Relaxed surfaces of Mg4In15Bi (P4/mmm)

Miller indices refer to the conventional cell with roughly a = 4.7 Å, c = 23.1 Å. A slab's termination, or an adsorbate's site, needn't be the most stable one. Unless it was free, the lattice is the bulk crystal's, which may come from another functional.

A (001) slab (1 Bi, 15 In and 4 Mg atoms), relaxed in RPBE with the first 12 atoms held:
20
Lattice="4.7836 0 0 0 4.7836 0 0 0 35.7741" pbc="T T F"
In 2.392 0 11.933
In 0 2.392 11.933
Mg 0 0 14.28
In 2.392 2.392 14.265
In 2.392 0 16.607
In 0 2.392 16.607
Mg 0 0 18.935
In 2.392 2.392 18.95
In 2.392 0 21.282
In 0 2.392 21.282
Mg 0 0 23.596
In 2.392 2.392 23.629
In 2.392 0 7.179
In 0 2.392 7.179
Mg 0 0 9.586
In 2.392 2.392 9.561
In 2.392 0 26.047
In 0 2.392 26.047
Bi 0 0 28.375
In 2.392 2.392 28.798

A (001) slab with C added as an adsorbate (2 Bi, 1 C, 30 In and 8 Mg atoms), relaxed in RPBE with the first 32 atoms held:
41
Lattice="4.7836 4.7836 0 -4.7836 4.7836 0 0 0 35.7741" pbc="T T F"
In -2.392 2.392 5.726
In 2.392 2.392 5.726
Bi 0 0 6.149
Bi 0 4.784 6.149
In 0 2.392 8.477
In -2.392 4.784 8.477
In 2.392 4.784 8.477
In 0 7.175 8.477
Mg 0 0 10.928
In -2.392 2.392 10.895
In 2.392 2.392 10.895
Mg 0 4.784 10.928
In 0 2.392 13.242
In -2.392 4.784 13.242
In 2.392 4.784 13.242
In 0 7.175 13.242
Mg 0 0 15.589
In -2.392 2.392 15.574
In 2.392 2.392 15.574
Mg 0 4.784 15.589
In 0 2.392 17.917
In -2.392 4.784 17.917
In 2.392 4.784 17.917
In 0 7.175 17.917
Mg 0 0 20.245
Mg 0 4.784 20.245
In -2.392 2.392 20.259
In 2.392 2.392 20.259
In 0 2.392 22.591
In -2.392 4.784 22.591
In 2.392 4.784 22.591
In 0 7.175 22.591
Mg 0 0 24.868
In -2.392 2.392 24.985
In 2.392 2.392 24.985
Mg 0 4.784 24.957
C 0 0 27.074
In 0 2.408 27.415
In -2.375 4.784 27.415
In 2.375 4.784 27.415
In 0 7.159 27.415

A (001) slab with C added as an adsorbate (2 Bi, 1 C, 30 In and 8 Mg atoms), relaxed in RPBE with the first 32 atoms held:
41
Lattice="4.7836 4.7836 0 -4.7836 4.7836 0 0 0 35.7741" pbc="T T F"
In -2.392 2.392 5.726
In 2.392 2.392 5.726
Bi 0 0 6.149
Bi 0 4.784 6.149
In 0 2.392 8.477
In -2.392 4.784 8.477
In 2.392 4.784 8.477
In 0 7.175 8.477
Mg 0 0 10.928
In -2.392 2.392 10.895
In 2.392 2.392 10.895
Mg 0 4.784 10.928
In 0 2.392 13.242
In -2.392 4.784 13.242
In 2.392 4.784 13.242
In 0 7.175 13.242
Mg 0 0 15.589
In -2.392 2.392 15.574
In 2.392 2.392 15.574
Mg 0 4.784 15.589
In 0 2.392 17.917
In -2.392 4.784 17.917
In 2.392 4.784 17.917
In 0 7.175 17.917
Mg 0 0 20.245
Mg 0 4.784 20.245
In -2.392 2.392 20.259
In 2.392 2.392 20.259
In 0 2.392 22.591
In -2.392 4.784 22.591
In 2.392 4.784 22.591
In 0 7.175 22.591
Mg -0.001 4.63 24.771
Mg 0.001 0.144 24.901
In -2.161 7.022 25.075
In 2.16 7.02 25.074
C 0.002 0.586 27.06
In 0.001 2.811 27.256
In -2.91 4.248 27.637
In 2.912 4.251 27.636
In 0.001 6.107 27.601

A (001) slab (2 Bi, 30 In and 8 Mg atoms), relaxed in RPBE with the first 32 atoms held:
40
Lattice="4.7836 4.7836 0 -4.7836 4.7836 0 0 0 35.7741" pbc="T T F"
In -2.392 2.392 5.726
In 2.392 2.392 5.726
Bi 0 0 6.149
Bi 0 4.784 6.149
In 0 2.392 8.477
In -2.392 4.784 8.477
In 2.392 4.784 8.477
In 0 7.175 8.477
Mg 0 0 10.928
In -2.392 2.392 10.895
In 2.392 2.392 10.895
Mg 0 4.784 10.928
In 0 2.392 13.242
In -2.392 4.784 13.242
In 2.392 4.784 13.242
In 0 7.175 13.242
Mg 0 0 15.589
In -2.392 2.392 15.574
In 2.392 2.392 15.574
Mg 0 4.784 15.589
In 0 2.392 17.917
In -2.392 4.784 17.917
In 2.392 4.784 17.917
In 0 7.175 17.917
Mg 0 0 20.245
Mg 0 4.784 20.245
In -2.392 2.392 20.259
In 2.392 2.392 20.259
In 0 2.392 22.591
In -2.392 4.784 22.591
In 2.392 4.784 22.591
In 0 7.175 22.591
Mg 0 4.779 25.003
In -2.392 7.171 25.012
In 2.391 7.171 25.012
Mg 0 9.563 25.002
In 0 2.386 27.429
In -2.392 4.778 27.431
In 2.392 4.778 27.431
In 0 7.17 27.43

A (001) slab with In6 beyond the crystal's formula (1 Bi, 21 In and 4 Mg atoms), relaxed in r2SCAN:
26
Lattice="4.5528 0 0 0 4.5528 0 0 0 43.3199" pbc="T T F"
In 0 0 7.061
In 2.276 2.276 7.074
In 2.276 0 9.554
In 0 2.276 9.554
Mg 0 0 11.878
In 2.276 2.276 11.875
In 2.276 0 14.224
In 0 2.276 14.224
Mg 0 0 16.552
In 2.276 2.276 16.551
In 2.276 0 18.94
In 0 2.276 18.94
Bi 0 0 21.66
In 2.276 2.276 21.66
In 2.276 0 24.38
In 0 2.276 24.38
Mg 0 0 26.768
In 2.276 2.276 26.769
In 2.276 0 29.096
In 0 2.276 29.096
Mg 0 0 31.441
In 2.276 2.276 31.445
In 2.276 0 33.766
In 0 2.276 33.766
In 2.276 2.276 36.246
In 0 0 36.259

A (001) slab with In12Mg2 beyond the crystal's formula (1 Bi, 27 In and 6 Mg atoms), relaxed in r2SCAN:
34
Lattice="4.5528 0 0 0 4.5528 0 0 0 52.6961" pbc="T T F"
In 0 0 7.103
In 2.276 2.276 7.126
In 2.276 0 9.603
In 0 2.276 9.603
Mg 0 0 11.931
In 2.276 2.276 11.926
In 2.276 0 14.262
In 0 2.276 14.262
Mg 0 0 16.592
In 2.276 2.276 16.586
In 2.276 0 18.929
In 0 2.276 18.929
Mg 0 0 21.254
In 2.276 2.276 21.276
In 2.276 0 23.657
In 0 2.276 23.657
Bi 0 0 26.348
In 2.276 2.276 26.348
In 2.276 0 29.039
In 0 2.276 29.039
Mg 0 0 31.442
In 2.276 2.276 31.42
In 2.276 0 33.767
In 0 2.276 33.767
Mg 0 0 36.104
In 2.276 2.276 36.11
In 2.276 0 38.434
In 0 2.276 38.434
Mg 0 0 40.765
In 2.276 2.276 40.77
In 2.276 0 43.093
In 0 2.276 43.093
In 0 0 45.593
In 2.276 2.276 45.57

A (001) slab with O added as an adsorbate (2 Bi, 30 In, 8 Mg and 1 O atoms), relaxed in RPBE with the first 32 atoms held:
41
Lattice="4.7836 4.7836 0 -4.7836 4.7836 0 0 0 35.7741" pbc="T T F"
In -2.392 2.392 5.726
In 2.392 2.392 5.726
Bi 0 0 6.149
Bi 0 4.784 6.149
In 0 2.392 8.477
In -2.392 4.784 8.477
In 2.392 4.784 8.477
In 0 7.175 8.477
Mg 0 0 10.928
In -2.392 2.392 10.895
In 2.392 2.392 10.895
Mg 0 4.784 10.928
In 0 2.392 13.242
In -2.392 4.784 13.242
In 2.392 4.784 13.242
In 0 7.175 13.242
Mg 0 0 15.589
In -2.392 2.392 15.574
In 2.392 2.392 15.574
Mg 0 4.784 15.589
In 0 2.392 17.917
In -2.392 4.784 17.917
In 2.392 4.784 17.917
In 0 7.175 17.917
Mg 0 0 20.245
Mg 0 4.784 20.245
In -2.392 2.392 20.259
In 2.392 2.392 20.259
In 0 2.392 22.591
In -2.392 4.784 22.591
In 2.392 4.784 22.591
In 0 7.175 22.591
Mg 0 0 24.769
In -2.392 2.392 24.981
In 2.392 2.392 24.981
Mg 0 4.784 24.99
O 0 0 26.715
In 0 2.377 27.5
In -2.406 4.784 27.5
In 2.406 4.784 27.5
In 0 7.19 27.5

A (001) slab with O added as an adsorbate (2 Bi, 30 In, 8 Mg and 1 O atoms), relaxed in RPBE with the first 32 atoms held:
41
Lattice="4.7836 4.7836 0 -4.7836 4.7836 0 0 0 35.7741" pbc="T T F"
In -2.392 2.392 5.726
In 2.392 2.392 5.726
Bi 0 0 6.149
Bi 0 4.784 6.149
In 0 2.392 8.477
In -2.392 4.784 8.477
In 2.392 4.784 8.477
In 0 7.175 8.477
Mg 0 0 10.928
In -2.392 2.392 10.895
In 2.392 2.392 10.895
Mg 0 4.784 10.928
In 0 2.392 13.242
In -2.392 4.784 13.242
In 2.392 4.784 13.242
In 0 7.175 13.242
Mg 0 0 15.589
In -2.392 2.392 15.574
In 2.392 2.392 15.574
Mg 0 4.784 15.589
In 0 2.392 17.917
In -2.392 4.784 17.917
In 2.392 4.784 17.917
In 0 7.175 17.917
Mg 0 0 20.245
Mg 0 4.784 20.245
In -2.392 2.392 20.259
In 2.392 2.392 20.259
In 0 2.392 22.591
In -2.392 4.784 22.591
In 2.392 4.784 22.591
In 0 7.175 22.591
Mg -0.006 9.479 24.833
Mg 0.005 4.88 24.859
In -2.317 2.391 25.107
In 2.313 2.387 25.097
In -0.002 7.263 27.311
In 0.029 1.19 27.664
In -1.725 4.425 27.714
In 1.765 4.439 27.716
O 0.021 3.22 28.382

A (001) slab with O added as an adsorbate (2 Bi, 30 In, 8 Mg and 1 O atoms), relaxed in RPBE with the first 32 atoms held:
41
Lattice="4.7836 4.7836 0 -4.7836 4.7836 0 0 0 35.7741" pbc="T T F"
In -2.392 2.392 5.726
In 2.392 2.392 5.726
Bi 0 0 6.149
Bi 0 4.784 6.149
In 0 2.392 8.477
In -2.392 4.784 8.477
In 2.392 4.784 8.477
In 0 7.175 8.477
Mg 0 0 10.928
In -2.392 2.392 10.895
In 2.392 2.392 10.895
Mg 0 4.784 10.928
In 0 2.392 13.242
In -2.392 4.784 13.242
In 2.392 4.784 13.242
In 0 7.175 13.242
Mg 0 0 15.589
In -2.392 2.392 15.574
In 2.392 2.392 15.574
Mg 0 4.784 15.589
In 0 2.392 17.917
In -2.392 4.784 17.917
In 2.392 4.784 17.917
In 0 7.175 17.917
Mg 0 0 20.245
Mg 0 4.784 20.245
In -2.392 2.392 20.259
In 2.392 2.392 20.259
In 0 2.392 22.591
In -2.392 4.784 22.591
In 2.392 4.784 22.591
In 0 7.175 22.591
In 2.198 2.198 25.02
Mg 4.463 4.463 25.025
Mg -0.266 4.517 25.073
In 2.148 6.932 25.078
O 0.815 0.815 26.112
In 2.014 4.471 27.412
In -0.313 6.798 27.412
In -0.375 2.081 27.65
In -2.702 4.409 27.65

A (001) slab with CO added as an adsorbate (2 Bi, 1 C, 30 In, 8 Mg and 1 O atoms), relaxed in RPBE with the first 32 atoms held:
42
Lattice="4.7836 4.7836 0 -4.7836 4.7836 0 0 0 35.7741" pbc="T T F"
In -2.392 2.392 5.726
In 2.392 2.392 5.726
Bi 0 0 6.149
Bi 0 4.784 6.149
In 0 2.392 8.477
In -2.392 4.784 8.477
In 2.392 4.784 8.477
In 0 7.175 8.477
Mg 0 0 10.928
In -2.392 2.392 10.895
In 2.392 2.392 10.895
Mg 0 4.784 10.928
In 0 2.392 13.242
In -2.392 4.784 13.242
In 2.392 4.784 13.242
In 0 7.175 13.242
Mg 0 0 15.589
In -2.392 2.392 15.574
In 2.392 2.392 15.574
Mg 0 4.784 15.589
In 0 2.392 17.917
In -2.392 4.784 17.917
In 2.392 4.784 17.917
In 0 7.175 17.917
Mg 0 0 20.245
Mg 0 4.784 20.245
In -2.392 2.392 20.259
In 2.392 2.392 20.259
In 0 2.392 22.591
In -2.392 4.784 22.591
In 2.392 4.784 22.591
In 0 7.175 22.591
In -2.391 2.39 25.013
Mg -4.783 4.782 25.003
Mg 0.001 4.782 25.003
In -2.391 7.174 25.013
In 0.001 2.389 27.435
In -2.391 4.781 27.429
In 2.394 4.781 27.43
In 0.001 7.173 27.431
C -0.031 3.957 32.041
O -0.099 5.056 32.335

A (001) slab with CO added as an adsorbate (2 Bi, 1 C, 30 In, 8 Mg and 1 O atoms), relaxed in RPBE with the first 32 atoms held:
42
Lattice="4.7836 4.7836 0 -4.7836 4.7836 0 0 0 35.7741" pbc="T T F"
In 0 2.392 5.929
In -2.392 4.784 5.929
In 2.392 4.784 5.929
In 0 7.175 5.929
Mg 0 0 8.336
In -2.392 2.392 8.311
In 2.392 2.392 8.311
Mg 0 4.784 8.336
In 0 2.392 10.683
In -2.392 4.784 10.683
In 2.392 4.784 10.683
In 0 7.175 10.683
Mg 0 0 13.03
In -2.392 2.392 13.015
In 2.392 2.392 13.015
Mg 0 4.784 13.03
In 0 2.392 15.357
In -2.392 4.784 15.357
In 2.392 4.784 15.357
In 0 7.175 15.357
Mg 0 0 17.685
In -2.392 2.392 17.7
In 2.392 2.392 17.7
Mg 0 4.784 17.685
In 0 2.392 20.032
In -2.392 4.784 20.032
In 2.392 4.784 20.032
In 0 7.175 20.032
Mg 0 0 22.346
Mg 0 4.784 22.346
In -2.392 2.392 22.379
In 2.392 2.392 22.379
In 2.391 4.772 24.75
In 0.001 2.372 24.754
In -2.392 4.772 24.759
In -0.002 7.156 24.754
Bi 0.01 4.751 27.047
Bi -0.012 9.534 27.047
In -2.393 7.132 27.686
In 2.392 7.158 27.681
C 2.555 3.788 31.861
O 2.587 4.858 32.253

A (001) slab (2 Bi, 30 In and 8 Mg atoms), relaxed in RPBE with the first 32 atoms held:
40
Lattice="4.7836 4.7836 0 -4.7836 4.7836 0 0 0 35.7741" pbc="T T F"
In 0 2.392 5.929
In -2.392 4.784 5.929
In 2.392 4.784 5.929
In 0 7.175 5.929
Mg 0 0 8.336
In -2.392 2.392 8.311
In 2.392 2.392 8.311
Mg 0 4.784 8.336
In 0 2.392 10.683
In -2.392 4.784 10.683
In 2.392 4.784 10.683
In 0 7.175 10.683
Mg 0 0 13.03
In -2.392 2.392 13.015
In 2.392 2.392 13.015
Mg 0 4.784 13.03
In 0 2.392 15.357
In -2.392 4.784 15.357
In 2.392 4.784 15.357
In 0 7.175 15.357
Mg 0 0 17.685
In -2.392 2.392 17.7
In 2.392 2.392 17.7
Mg 0 4.784 17.685
In 0 2.392 20.032
In -2.392 4.784 20.032
In 2.392 4.784 20.032
In 0 7.175 20.032
Mg 0 0 22.346
Mg 0 4.784 22.346
In -2.392 2.392 22.379
In 2.392 2.392 22.379
In 2.391 4.772 24.75
In 0.001 2.372 24.754
In -2.392 4.772 24.759
In -0.002 7.156 24.754
Bi 0.01 4.751 27.047
Bi -0.012 9.534 27.047
In -2.393 7.132 27.686
In 2.392 7.158 27.681

A (001) slab with N added as an adsorbate (2 Bi, 30 In, 8 Mg and 1 N atoms), relaxed in RPBE with the first 32 atoms held:
41
Lattice="4.7836 4.7836 0 -4.7836 4.7836 0 0 0 35.7741" pbc="T T F"
In -2.392 2.392 5.726
In 2.392 2.392 5.726
Bi 0 0 6.149
Bi 0 4.784 6.149
In 0 2.392 8.477
In -2.392 4.784 8.477
In 2.392 4.784 8.477
In 0 7.175 8.477
Mg 0 0 10.928
In -2.392 2.392 10.895
In 2.392 2.392 10.895
Mg 0 4.784 10.928
In 0 2.392 13.242
In -2.392 4.784 13.242
In 2.392 4.784 13.242
In 0 7.175 13.242
Mg 0 0 15.589
In -2.392 2.392 15.574
In 2.392 2.392 15.574
Mg 0 4.784 15.589
In 0 2.392 17.917
In -2.392 4.784 17.917
In 2.392 4.784 17.917
In 0 7.175 17.917
Mg 0 0 20.245
Mg 0 4.784 20.245
In -2.392 2.392 20.259
In 2.392 2.392 20.259
In 0 2.392 22.591
In -2.392 4.784 22.591
In 2.392 4.784 22.591
In 0 7.175 22.591
Mg 0 4.657 24.735
Mg 0 0.078 24.976
In -2.109 7.018 25.051
In 2.109 7.018 25.051
N 0 0.516 27.018
In 0 2.715 27.019
In 0 6.083 27.59
In -2.933 4.217 27.741
In 2.933 4.217 27.741

A (001) slab (1 Bi, 15 In and 4 Mg atoms), relaxed in r2SCAN+rVV10 with the first 12 atoms held:
20
Lattice="4.5707 0 0 0 4.5707 0 0 0 35.4114" pbc="T T F"
In 2.285 0 11.833
In 0 2.285 11.833
Mg 0 0 14.119
In 2.285 2.285 14.109
In 2.285 0 16.401
In 0 2.285 16.401
Mg 0 0 18.683
In 2.285 2.285 18.693
In 2.285 0 20.969
In 0 2.285 20.969
Mg 0 0 23.241
In 2.285 2.285 23.272
In 2.285 0 7.192
In 0 2.285 7.192
Mg 0 0 9.539
In 2.285 2.285 9.52
In 2.285 0 25.622
In 0 2.285 25.622
Bi 0 0 28.046
In 2.285 2.285 28.301

A (117) slab (5 Bi, 75 In and 20 Mg atoms), relaxed in r2SCAN+rVV10 with the first 42 atoms held:
100
Lattice="6.464 0 0 3.232 32.6646 0 0 0 27.8055" pbc="T T F"
Mg 3.232 12.382 11.665
In 6.464 12.389 11.672
In 4.848 28.951 11.893
In 8.08 28.951 11.893
In 1.616 15.15 12.083
In 4.848 15.15 12.083
In 6.464 31.729 12.32
Mg 3.232 31.751 12.341
In 3.232 17.931 12.512
Mg 6.464 17.909 12.491
In 1.616 1.845 12.749
In 4.848 1.845 12.749
In 4.848 20.709 12.94
In 8.08 20.709 12.94
Mg 3.232 4.613 13.167
In 6.464 4.606 13.16
In 1.616 7.378 13.582
In 4.848 7.378 13.582
Bi 3.232 23.711 13.582
In 6.464 23.711 13.582
Mg 6.464 10.144 13.997
In 3.232 10.151 14.004
In 4.848 26.712 14.224
In 8.08 26.712 14.224
In 1.616 12.912 14.414
In 4.848 12.912 14.414
In 3.232 29.491 14.651
Mg 6.464 29.512 14.672
Mg 3.232 15.67 14.823
In 6.464 15.692 14.844
In 4.848 32.271 15.08
In 8.08 32.271 15.08
In 4.848 18.47 15.271
In 8.08 18.47 15.271
In 3.232 2.367 15.491
Mg 6.464 2.375 15.498
In 1.616 5.14 15.913
In 4.848 5.14 15.913
In 3.232 21.472 15.913
Bi 6.464 21.472 15.913
Mg 3.232 7.905 16.328
In 6.464 7.912 16.335
In 1.631 0.732 7.438
In 4.833 0.734 7.439
In 3.228 3.486 7.768
Mg 6.462 3.494 7.897
In 1.612 6.274 8.144
In 4.853 6.274 8.142
In 6.466 9.038 8.526
Mg 3.231 9.043 8.626
In 1.63 11.818 8.875
In 4.835 11.819 8.878
In 3.233 14.606 9.295
Mg 6.465 14.553 9.385
In 4.849 31.072 9.578
In 8.075 31.072 9.575
In 4.859 17.354 9.682
In 8.074 17.354 9.681
In 6.466 1.229 10.133
Mg 3.232 1.267 10.144
In 6.468 20.094 10.12
Mg 3.234 20.076 10.245
In 1.64 4.081 10.51
In 4.823 4.084 10.512
In 4.875 22.937 10.679
In 8.05 22.944 10.681
In 3.234 6.841 10.908
Mg 6.465 6.849 10.902
In 3.245 25.809 11.106
In 1.599 9.64 11.307
In 4.863 9.638 11.308
Bi 6.479 26.259 11.477
In 4.842 24.415 16.504
In 8.092 24.419 16.507
In 1.592 10.622 16.686
In 4.872 10.621 16.686
Mg 3.228 27.309 16.91
In 6.457 27.223 16.982
In 3.232 13.413 17.096
Mg 6.464 13.36 17.074
In 4.85 30.02 17.445
In 8.07 30.019 17.444
In 1.619 16.15 17.543
In 4.849 16.152 17.544
Mg 3.229 0.121 17.756
In 6.459 0.117 17.896
Bi 3.235 18.996 18.071
In 1.612 2.845 18.27
In 4.858 2.843 18.266
In 6.469 19.196 18.257
Mg 6.468 5.588 18.586
In 3.237 5.576 18.695
In 1.619 8.292 19.115
In 4.847 8.292 19.12
Mg 3.234 10.964 19.33
In 6.468 11.076 19.49
In 1.667 13.712 19.839
In 4.794 13.711 19.84
Bi 6.463 16.368 20.304
In 3.231 16.713 20.441

A (118) slab (5 Bi, 75 In and 20 Mg atoms), relaxed in r2SCAN+rVV10 with the first 58 atoms held:
100
Lattice="6.464 0 0 0 34.9809 0 0 0 28.8576" pbc="T T F"
Mg 3.232 19.709 11.446
In 0 19.729 11.468
In 1.616 30.767 11.584
In 4.848 30.767 11.584
In 1.616 9.129 11.832
In 4.848 9.129 11.832
In 1.616 22.473 12.079
In 4.848 22.473 12.079
Mg 0 33.53 12.218
In 3.232 33.51 12.195
In 0 11.868 12.437
Mg 3.232 11.861 12.43
In 1.616 1.275 12.809
In 4.848 1.275 12.809
Bi 0 25.425 12.92
In 3.232 25.425 12.92
In 1.616 14.595 13.031
In 4.848 14.595 13.031
In 0 4.002 13.403
Mg 3.232 4.009 13.41
Mg 0 17.32 13.622
In 3.232 17.341 13.645
In 1.616 28.378 13.761
In 4.848 28.378 13.761
In 1.616 6.74 14.008
In 4.848 6.74 14.008
In 1.616 20.084 14.256
In 4.848 20.084 14.256
In 0 31.121 14.372
Mg 3.232 31.142 14.394
Mg 0 9.472 14.607
In 3.232 9.479 14.614
In 1.616 33.867 14.986
In 4.848 33.867 14.986
In 0 23.036 15.097
Bi 3.232 23.036 15.097
In 1.616 12.206 15.208
In 4.848 12.206 15.208
Mg 0 1.62 15.587
In 3.232 1.613 15.58
Mg 3.232 14.931 15.799
In 0 14.952 15.822
In 1.616 25.989 15.938
In 4.848 25.989 15.938
In 1.616 4.352 16.185
In 4.848 4.352 16.185
In 1.616 17.695 16.433
In 4.848 17.695 16.433
In 3.232 28.732 16.549
Mg 0 28.753 16.571
In 0 7.09 16.791
Mg 3.232 7.083 16.784
In 1.616 31.478 17.163
In 4.848 31.478 17.163
Bi 0 20.648 17.274
In 3.232 20.648 17.274
In 1.616 9.817 17.385
In 4.848 9.817 17.385
In 1.624 0.532 7.427
In 4.84 0.532 7.427
In 3.232 3.248 7.957
Mg 0 3.262 8.073
In 1.612 6.005 8.511
In 4.852 6.005 8.511
In 0 8.763 9.031
Mg 3.232 8.741 9.13
In 1.617 33.052 9.43
In 4.847 33.052 9.43
In 1.631 11.54 9.613
In 4.833 11.54 9.613
In 0 0.865 10.148
Mg 3.232 0.866 10.168
In 3.232 14.29 10.222
Mg 0 14.226 10.299
In 1.636 3.645 10.73
In 4.828 3.645 10.73
In 1.594 17.002 10.806
In 4.87 17.002 10.806
Mg 0 6.384 11.291
In 3.232 6.36 11.294
Mg 3.232 34.21 17.686
Mg 0 12.498 17.906
In 0 34.223 17.85
In 3.232 12.51 17.95
In 1.611 1.926 18.384
In 4.853 1.926 18.384
In 1.665 15.253 18.495
In 4.799 15.253 18.495
Mg 0 4.643 18.881
In 3.232 4.621 19.009
Bi 3.232 18.15 19.199
In 0 18.456 19.521
In 1.625 7.314 19.579
In 4.839 7.314 19.579
Mg 3.232 9.989 20.073
In 0 10.055 20.214
In 1.635 12.74 20.708
In 4.829 12.74 20.708
Bi 0 15.711 21.081
In 3.232 15.603 21.429

A (102) slab (5 Bi, 75 In and 20 Mg atoms), relaxed in r2SCAN+rVV10 with the first 58 atoms held:
100
Lattice="4.5707 0 0 0 49.0772 0 0 0 29.2627" pbc="T T F"
Mg 0 3.466 11.619
In 2.285 27.976 11.61
In 2.285 20.117 11.704
In 0 44.656 11.704
In 2.285 12.874 11.976
Mg 0 37.403 11.973
In 2.285 5.648 12.254
In 0 30.187 12.254
Bi 0 22.623 12.433
In 2.285 47.162 12.433
In 0 15.059 12.612
In 2.285 39.598 12.612
Mg 0 7.843 12.892
In 2.285 32.372 12.89
In 0 0.59 13.162
In 2.285 25.129 13.162
Mg 0 41.78 13.247
In 2.285 17.27 13.255
In 2.285 10.034 13.53
In 0 34.573 13.53
In 2.285 2.799 13.805
Mg 0 27.366 13.813
In 0 19.478 13.898
In 2.285 44.017 13.898
Mg 0 12.225 14.168
In 2.285 36.774 14.17
In 0 5.01 14.448
In 2.285 29.549 14.448
In 2.285 21.984 14.627
Bi 0 46.523 14.627
In 2.285 14.42 14.806
In 0 38.959 14.806
In 2.285 7.195 15.084
Mg 0 31.744 15.087
Mg 0 16.603 15.441
In 0 24.491 15.356
In 2.285 41.17 15.45
In 2.285 49.029 15.356
In 0 9.396 15.724
In 2.285 33.935 15.724
Mg 0 2.189 16.007
In 2.285 26.699 15.999
In 2.285 18.84 16.092
In 0 43.379 16.092
In 2.285 11.597 16.365
Mg 0 36.126 16.362
In 2.285 4.371 16.642
In 0 28.91 16.642
Bi 0 21.346 16.821
In 2.285 45.885 16.821
In 0 13.782 17.001
In 2.285 38.321 17.001
Mg 0 6.566 17.281
In 2.285 31.095 17.278
In 2.285 15.993 17.644
In 2.285 23.852 17.551
Mg 0 40.503 17.636
In 0 48.391 17.551
Mg 0 5.323 7.464
In 2.285 7.257 7.727
In 0 2.357 8.454
Mg 0 9.17 8.551
In 2.285 26.734 8.781
In 2.285 11.398 8.989
In 2.285 4.35 9.316
Mg 0 28.829 9.536
Mg 0 13.52 9.819
In 2.285 30.989 9.917
In 0 6.424 10.23
In 2.285 23.676 10.25
Bi 0 48.705 10.238
In 2.285 15.68 10.263
In 2.285 1.609 10.74
In 2.285 8.592 10.702
Mg 0 33.074 10.777
In 0 25.849 10.885
Mg 0 17.81 11.123
In 2.285 35.311 11.162
In 0 10.717 11.294
In 2.285 8.72 17.915
In 0 33.263 17.952
In 2.285 1.594 18.245
In 0 18.149 18.333
Mg 0 10.886 18.533
In 2.285 35.398 18.595
In 2.285 42.347 18.551
In 0 3.749 18.879
Bi 0 44.354 18.942
In 2.285 20.447 19.046
In 2.285 13.048 19.124
In 0 37.548 19.241
In 2.285 5.93 19.576
Mg 0 15.275 19.745
In 2.285 39.495 19.938
In 0 8.061 20.166
In 2.285 17.469 20.423
In 2.285 10.236 20.819
In 0 41.514 20.77
In 0 12.475 21.405
In 2.285 14.614 21.827
